Relaxed structures from a DFT study of these cases:
- dicarbonyl(methylcyclopentadienyl)(nitrosyl)molybdenum adsorbed on a full inhibitor layer of (dimethylamino)trimethylsilane (bound by SiMe3(NMe2) + H* → SiC3H9* + C2H7N; 2.7 per nm²) on amorphous Al2O3 with 7.2 OH per nm²
- the reaction O-H* + Mo(MeCp)(CO)2(NO) → O-Mo(CO)2(NO)* + MeCpH (Mo(MeCp)(CO)2(NO) = dicarbonyl(methylcyclopentadienyl)(nitrosyl)molybdenum) at a full inhibitor layer of (dimethylamino)trimethylsilane (bound by SiMe3(NMe2) + H* → SiC3H9* + C2H7N; 2.7 per nm²) on amorphous Al2O3 with 7.2 OH per nm²
- the reaction Mo(MeCp)(CO)2(NO) → Mo(MeCp)(CO)(NO)* + CO (Mo(MeCp)(CO)2(NO) = dicarbonyl(methylcyclopentadienyl)(nitrosyl)molybdenum) at a full inhibitor layer of (dimethylamino)trimethylsilane (bound by SiMe3(NMe2) + H* → SiC3H9* + C2H7N; 2.7 per nm²) on amorphous Al2O3 with 7.2 OH per nm²
- the reaction O-[C3H9Si]* + Mo(MeCp)(CO)2(NO) → O-Mo(CO)2(NO)* + [C3H9Si]MeCp (Mo(MeCp)(CO)2(NO) = dicarbonyl(methylcyclopentadienyl)(nitrosyl)molybdenum) at a full inhibitor layer of (dimethylamino)trimethylsilane (bound by SiMe3(NMe2) + H* → SiC3H9* + C2H7N; 2.7 per nm²) on amorphous Al2O3 with 7.2 OH per nm²
- dicarbonyl(methylcyclopentadienyl)(nitrosyl)molybdenum adsorbed on a full inhibitor layer of (dimethylamino)trimethylsilane (bound by SiMe3(NMe2) + H* → SiC3H9* + C2H7N; 2.7 per nm²), less one molecule per cell, on amorphous Al2O3 with 7.2 OH per nm²
- the reaction Mo(MeCp)(CO)2(NO) → Mo(MeCp)(CO)(NO)* + CO (Mo(MeCp)(CO)2(NO) = dicarbonyl(methylcyclopentadienyl)(nitrosyl)molybdenum) at a full inhibitor layer of (dimethylamino)trimethylsilane (bound by SiMe3(NMe2) + H* → SiC3H9* + C2H7N; 2.7 per nm²), less one molecule per cell, on amorphous Al2O3 with 7.2 OH per nm²
- the reaction O-H* + Mo(MeCp)(CO)2(NO) → O-Mo(CO)2(NO)* + MeCpH (Mo(MeCp)(CO)2(NO) = dicarbonyl(methylcyclopentadienyl)(nitrosyl)molybdenum) at a full inhibitor layer of (dimethylamino)trimethylsilane (bound by SiMe3(NMe2) + H* → SiC3H9* + C2H7N; 2.7 per nm²), less one molecule per cell, on amorphous Al2O3 with 7.2 OH per nm²
- the reaction O-[C3H9Si]* + Mo(MeCp)(CO)2(NO) → O-Mo(CO)2(NO)* + [C3H9Si]MeCp (Mo(MeCp)(CO)2(NO) = dicarbonyl(methylcyclopentadienyl)(nitrosyl)molybdenum) at a full inhibitor layer of (dimethylamino)trimethylsilane (bound by SiMe3(NMe2) + H* → SiC3H9* + C2H7N; 2.7 per nm²), less one molecule per cell, on amorphous Al2O3 with 7.2 OH per nm²

They can include metastable forms and reference structures, such as a clean host or a free molecule. Learned potentials proposed many of the starting structures, and made any amorphous part.

A slab (Al36C6H30O61Si2), relaxed in r2SCAN+rVV10 with the first 52 atoms held:
135
Lattice="10.3634 0 0 -0.0736 10.699 0 0 0 27.5" pbc="T T F"
H 0.559 4.656 6
H 9.607 0.713 6.199
H 5.632 10.403 6.731
O 0.467 5.129 6.829
O 9.748 10.666 6.761
H 9.216 6.821 7.071
O 5.081 10.394 7.52
H 5.85 3.325 7.611
H 1.074 0.032 7.696
O 8.667 6.339 7.703
O 9.895 2.857 7.856
O 7.309 9.059 7.923
O 7.394 1.112 8.008
O 5.21 2.731 8.013
O 2.407 3.369 8.13
Al 9.449 4.684 8.081
Al 1.776 5.05 8.104
O 2.843 6.349 8.106
Al 8.641 10.293 8.097
O 1.708 0.529 8.281
Al 1.059 2.227 8.485
Al 5.694 1.061 8.626
O 7.882 4.029 8.639
O 9.609 8.793 8.656
Al 8.473 2.212 8.85
Al 5.698 9.097 8.78
Al 8.071 7.672 8.858
O 3.776 9.044 9.201
Al 3.864 3.176 9.336
O 0.419 4.942 9.326
O 9.387 0.712 9.424
Al 3.141 7.388 9.432
O 4.031 1.361 9.509
O 6.329 7.542 9.528
Al 2.936 10.63 9.5
O 5.972 10.427 9.972
Al 6.879 4.149 10.114
O 0.801 2.328 10.245
O 5.134 4.168 10.174
Al 10.305 8.272 10.16
O 1.593 7.613 10.329
O 9.011 7.104 10.36
O 7.605 2.534 10.503
O 2.728 4.054 10.619
Al 0.226 0.58 10.739
O 4.096 6.629 10.674
Al 0.954 4.024 10.781
O 1.936 10.629 10.955
O 7.274 5.504 11.122
Al 5.875 6.843 11.183
O 9.971 9.604 11.252
Al 4.009 4.947 11.604
Al 5.889 10.124 11.643
Al 8.891 5.932 11.697
O 10.05 4.542 11.948
Al 8.018 1.818 12.087
Al 1.989 7.266 12.084
O 9.745 1.325 12.216
O 6.374 8.451 12.195
O 4.388 10.531 12.503
O 6.892 0.557 12.571
O 2.476 5.647 12.569
O 5.235 5.972 12.621
O 0.265 7.422 12.661
Al 2.552 10.388 12.69
O 4.517 3.566 12.765
Al 10.09 9.123 12.897
O 2.733 8.528 13.069
O 7.639 3.124 13.182
O 2.306 1.42 13.322
O 8.606 5.926 13.504
O 0.879 10.217 13.535
Al 0.402 1.197 13.715
Al 3.492 2.583 13.821
Al 6.014 3.33 13.782
Al 9.664 4.353 13.8
Al 7.061 8.512 13.877
Al 5.336 0.232 14.049
O 8.815 8.617 13.969
O 0.293 2.908 14.348
Al 2.263 5.351 14.315
Al 5.126 6.143 14.326
Al 9.958 7.033 14.449
O 5.068 1.912 14.497
O 0.54 5.506 14.514
H 1.246 3.248 14.662
O 2.609 3.726 14.782
O 6.49 7.146 14.808
O 6.619 10.003 14.784
O 9.423 0.903 14.948
O 6.043 4.713 14.914
O 3.488 6.562 14.877
Al 2.842 8.328 14.944
O 3.878 9.989 14.911
Al 7.637 5.62 15.083
O 0.976 8.031 15.187
O 8.656 4.138 15.343
Al 8.043 10.657 15.671
Al 9.203 2.516 15.852
O 8.852 6.733 15.938
H 3.876 10.07 15.882
H 0.812 8.365 16.079
H 8.532 7.588 16.286
O 7.626 1.585 16.353
O 3.027 8.609 16.693
O 8.446 9.453 16.832
H 7.014 1.814 17.053
H 0.96 5.535 17.052
O 10.201 2.579 17.239
H 2.359 4.473 17.297
H 2.907 7.883 17.306
C 1.482 4.91 17.782
H 0.089 7.643 18.303
Si 0.326 3.582 18.423
H 8.685 5.004 18.373
H 0.705 9.302 18.449
H 7.465 7.038 18.531
Si 8.586 9.254 18.46
H 1.825 5.55 18.601
H 6.298 8.352 18.713
C 10.302 8.607 18.802
H 8.999 0.968 18.903
C 7.298 8.013 18.996
H 7.325 0.493 19.25
C 9.191 4.434 19.158
C 8.371 0.182 19.33
H 2.071 2.059 19.288
H 8.478 3.716 19.573
C 1.218 2.584 19.726
H 0.106 8.444 19.87
H 9.458 5.136 19.952
H 7.308 7.86 20.078
H 0.565 1.834 20.178
H 8.601 0.105 20.396
H 1.596 3.223 20.527

A slab (Al36C14H37MoNO64Si2), relaxed in r2SCAN+rVV10 with the first 52 atoms held:
155
Lattice="10.3634 0 0 -0.0736 10.699 0 0 0 30" pbc="T T F"
H 0.559 4.656 6
H 9.607 0.713 6.199
H 5.632 10.403 6.731
O 0.467 5.129 6.829
O 9.748 10.666 6.761
H 9.216 6.821 7.071
O 5.081 10.394 7.52
H 5.85 3.325 7.611
H 1.074 0.032 7.696
O 8.667 6.339 7.703
O 9.895 2.857 7.856
O 7.309 9.059 7.923
O 7.394 1.112 8.008
O 5.21 2.731 8.013
O 2.407 3.369 8.13
Al 9.449 4.684 8.081
Al 1.776 5.05 8.104
O 2.843 6.349 8.106
Al 8.641 10.293 8.097
O 1.708 0.529 8.281
Al 1.059 2.227 8.485
Al 5.694 1.061 8.626
O 7.882 4.029 8.639
O 9.609 8.793 8.656
Al 8.473 2.212 8.85
Al 5.698 9.097 8.78
Al 8.071 7.672 8.858
O 3.776 9.044 9.201
Al 3.864 3.176 9.336
O 0.419 4.942 9.326
O 9.387 0.712 9.424
Al 3.141 7.388 9.432
O 4.031 1.361 9.509
O 6.329 7.542 9.528
Al 2.936 10.63 9.5
O 5.972 10.427 9.972
Al 6.879 4.149 10.114
O 0.801 2.328 10.245
O 5.134 4.168 10.174
Al 10.305 8.272 10.16
O 1.593 7.613 10.329
O 9.011 7.104 10.36
O 7.605 2.534 10.503
O 2.728 4.054 10.619
Al 0.226 0.58 10.739
O 4.096 6.629 10.674
Al 0.954 4.024 10.781
O 1.936 10.629 10.955
O 7.274 5.504 11.122
Al 5.875 6.843 11.183
O 9.971 9.604 11.252
Al 4.009 4.947 11.604
Al 5.89 10.118 11.641
Al 8.882 5.944 11.691
O 10.042 4.575 11.919
Al 8.009 1.821 12.087
Al 2.009 7.26 12.092
O 9.726 1.298 12.209
O 6.394 8.461 12.213
O 4.396 10.543 12.499
O 6.879 0.561 12.574
O 2.475 5.624 12.578
O 5.248 5.966 12.612
O 0.298 7.432 12.677
Al 2.571 10.388 12.696
O 4.452 3.605 12.844
Al 10.108 9.124 12.891
O 7.606 3.147 13.143
O 2.77 8.52 13.075
O 2.336 1.414 13.379
O 8.627 5.956 13.499
O 0.897 10.218 13.517
Al 0.405 1.192 13.697
Al 6.009 3.363 13.783
Al 9.665 4.393 13.763
Al 3.5 2.572 13.925
Al 7.102 8.555 13.903
Al 5.386 0.25 14.03
O 8.857 8.63 13.991
O 0.322 2.952 14.1
Al 2.286 5.324 14.325
Al 5.163 6.16 14.314
O 5.11 1.923 14.506
O 0.569 5.51 14.528
Al 10.01 7.055 14.468
H 1.142 3.245 14.592
O 6.518 7.171 14.8
O 6.682 10.065 14.804
O 6.066 4.738 14.922
O 3.516 6.522 14.852
O 3.954 9.974 14.909
O 9.482 0.958 14.978
O 2.631 3.714 14.977
Al 2.914 8.31 14.955
Al 7.667 5.641 15.088
O 1.047 8.039 15.223
O 8.673 4.143 15.293
Al 8.164 0.036 15.726
Al 9.29 2.583 15.915
O 8.895 6.744 15.938
H 4.01 10.025 15.88
H 0.829 8.526 16.029
H 8.588 7.594 16.306
O 7.793 1.646 16.509
O 3.289 8.484 16.678
O 1.421 10.603 16.685
C 1.929 0.961 16.798
O 0.266 2.893 16.904
O 8.411 9.487 16.877
H 7.016 1.973 16.981
H 3.608 5.467 17.097
Mo 2.293 2.855 17.235
H 0.947 5.343 17.154
C 4.277 2.801 17.29
H 3.07 7.784 17.294
O 5.417 2.73 17.516
H 5.66 8.177 17.588
H 8.953 4.72 17.803
H 6.852 6.889 17.815
C 1.62 5.179 17.988
C 2.996 5.266 17.967
C 6.482 7.832 18.224
Si 7.81 9.141 18.374
H 6.196 0.249 18.633
C 8.604 4.693 18.837
H 9.749 7.713 18.835
N 2.586 2.297 18.91
H 7.777 3.98 18.909
H 8.213 5.68 19.094
H 7.788 0.795 19.185
H 10.254 1.896 19.164
H 6.06 7.61 19.21
C 7.031 10.643 19.161
C 3.493 5.263 19.328
C 1.166 5.21 19.42
C 9.254 8.523 19.38
H 9.99 9.316 19.537
H 4.54 5.269 19.599
H 0.712 6.21 19.565
O 2.907 1.943 19.985
Si 9.988 4.214 20.001
C 10.132 2.362 20.143
C 2.451 5.221 20.192
H 6.737 10.419 20.19
H 8.952 8.138 20.358
H 9.201 2.002 20.591
H 0.588 2.046 20.791
C 9.534 4.874 21.701
C 2.544 5.176 21.675
H 9.555 5.966 21.738
H 8.515 4.558 21.94
H 3.571 5.332 22.004
H 2.214 4.205 22.058
H 1.91 5.933 22.143
H 10.184 4.498 22.493

A slab (Al36C5H21MoNO64Si), relaxed in r2SCAN+rVV10 with the first 52 atoms held:
129
Lattice="10.3634 0 0 -0.0736 10.699 0 0 0 30" pbc="T T F"
H 0.559 4.656 6
H 9.607 0.713 6.199
H 5.632 10.403 6.731
O 0.467 5.129 6.829
O 9.748 10.666 6.761
H 9.216 6.821 7.071
O 5.081 10.394 7.52
H 5.85 3.325 7.611
H 1.074 0.032 7.696
O 8.667 6.339 7.703
O 9.895 2.857 7.856
O 7.309 9.059 7.923
O 7.394 1.112 8.008
O 5.21 2.731 8.013
O 2.407 3.369 8.13
Al 9.449 4.684 8.081
Al 1.776 5.05 8.104
O 2.843 6.349 8.106
Al 8.641 10.293 8.097
O 1.708 0.529 8.281
Al 1.059 2.227 8.485
Al 5.694 1.061 8.626
O 7.882 4.029 8.639
O 9.609 8.793 8.656
Al 8.473 2.212 8.85
Al 5.698 9.097 8.78
Al 8.071 7.672 8.858
O 3.776 9.044 9.201
Al 3.864 3.176 9.336
O 0.419 4.942 9.326
O 9.387 0.712 9.424
Al 3.141 7.388 9.432
O 4.031 1.361 9.509
O 6.329 7.542 9.528
Al 2.936 10.63 9.5
O 5.972 10.427 9.972
Al 6.879 4.149 10.114
O 0.801 2.328 10.245
O 5.134 4.168 10.174
Al 10.305 8.272 10.16
O 1.593 7.613 10.329
O 9.011 7.104 10.36
O 7.605 2.534 10.503
O 2.728 4.054 10.619
Al 0.226 0.58 10.739
O 4.096 6.629 10.674
Al 0.954 4.024 10.781
O 1.936 10.629 10.955
O 7.274 5.504 11.122
Al 5.875 6.843 11.183
O 9.971 9.604 11.252
Al 4.009 4.947 11.604
Al 5.892 10.124 11.646
Al 8.883 5.946 11.693
O 10.036 4.57 11.914
Al 8.017 1.818 12.086
Al 2.001 7.26 12.086
O 9.73 1.292 12.203
O 6.387 8.461 12.214
O 4.401 10.543 12.511
O 6.883 0.565 12.583
O 2.473 5.631 12.573
O 5.243 5.97 12.62
O 0.284 7.42 12.669
Al 2.573 10.384 12.69
O 4.48 3.591 12.814
Al 10.102 9.116 12.892
O 2.759 8.523 13.064
O 7.641 3.147 13.159
O 2.334 1.409 13.364
O 8.609 5.932 13.506
O 0.898 10.207 13.517
Al 0.412 1.18 13.686
Al 6.022 3.352 13.777
Al 9.633 4.367 13.754
Al 3.506 2.573 13.884
Al 7.088 8.537 13.905
O 8.842 8.61 13.975
Al 5.385 0.241 14.056
O 0.298 2.935 14.095
Al 2.267 5.349 14.318
Al 5.152 6.149 14.329
O 5.106 1.925 14.502
H 1.155 3.243 14.525
O 0.545 5.488 14.52
Al 9.987 7.035 14.463
O 6.507 7.159 14.815
O 6.691 10.048 14.822
O 9.472 0.936 14.948
O 2.604 3.717 14.891
O 6.07 4.722 14.918
O 3.506 6.541 14.86
Al 2.885 8.318 14.94
O 3.952 9.969 14.916
Al 7.663 5.624 15.103
O 1.025 8.015 15.195
O 8.685 4.121 15.335
Al 8.123 10.681 15.728
Al 9.319 2.542 15.869
O 8.876 6.732 15.943
H 3.993 9.984 15.893
H 0.913 8.214 16.136
H 8.576 7.584 16.314
O 7.833 1.599 16.534
O 3.097 8.556 16.688
O 0.407 2.711 16.787
O 8.578 9.455 16.844
H 7.087 1.859 17.079
Mo 2.188 3.332 17.246
H 3.282 7.799 17.248
C 3.779 2.23 17.436
O 4.729 1.576 17.579
N 3.305 4.718 17.605
O 3.941 5.685 17.851
H 0.07 7.319 18.103
H 1.04 8.813 18.131
Si 8.975 9.311 18.444
H 10.034 0.887 18.63
C 0.177 8.303 18.572
H 7.409 7.429 18.851
C 9.325 0.289 19.21
C 1.915 3.127 19.182
H 6.638 8.976 19.198
H 8.397 0.861 19.293
C 7.573 8.418 19.289
H 0.425 8.127 19.622
H 9.732 0.182 20.219
O 1.801 3.021 20.319
H 7.772 8.274 20.353
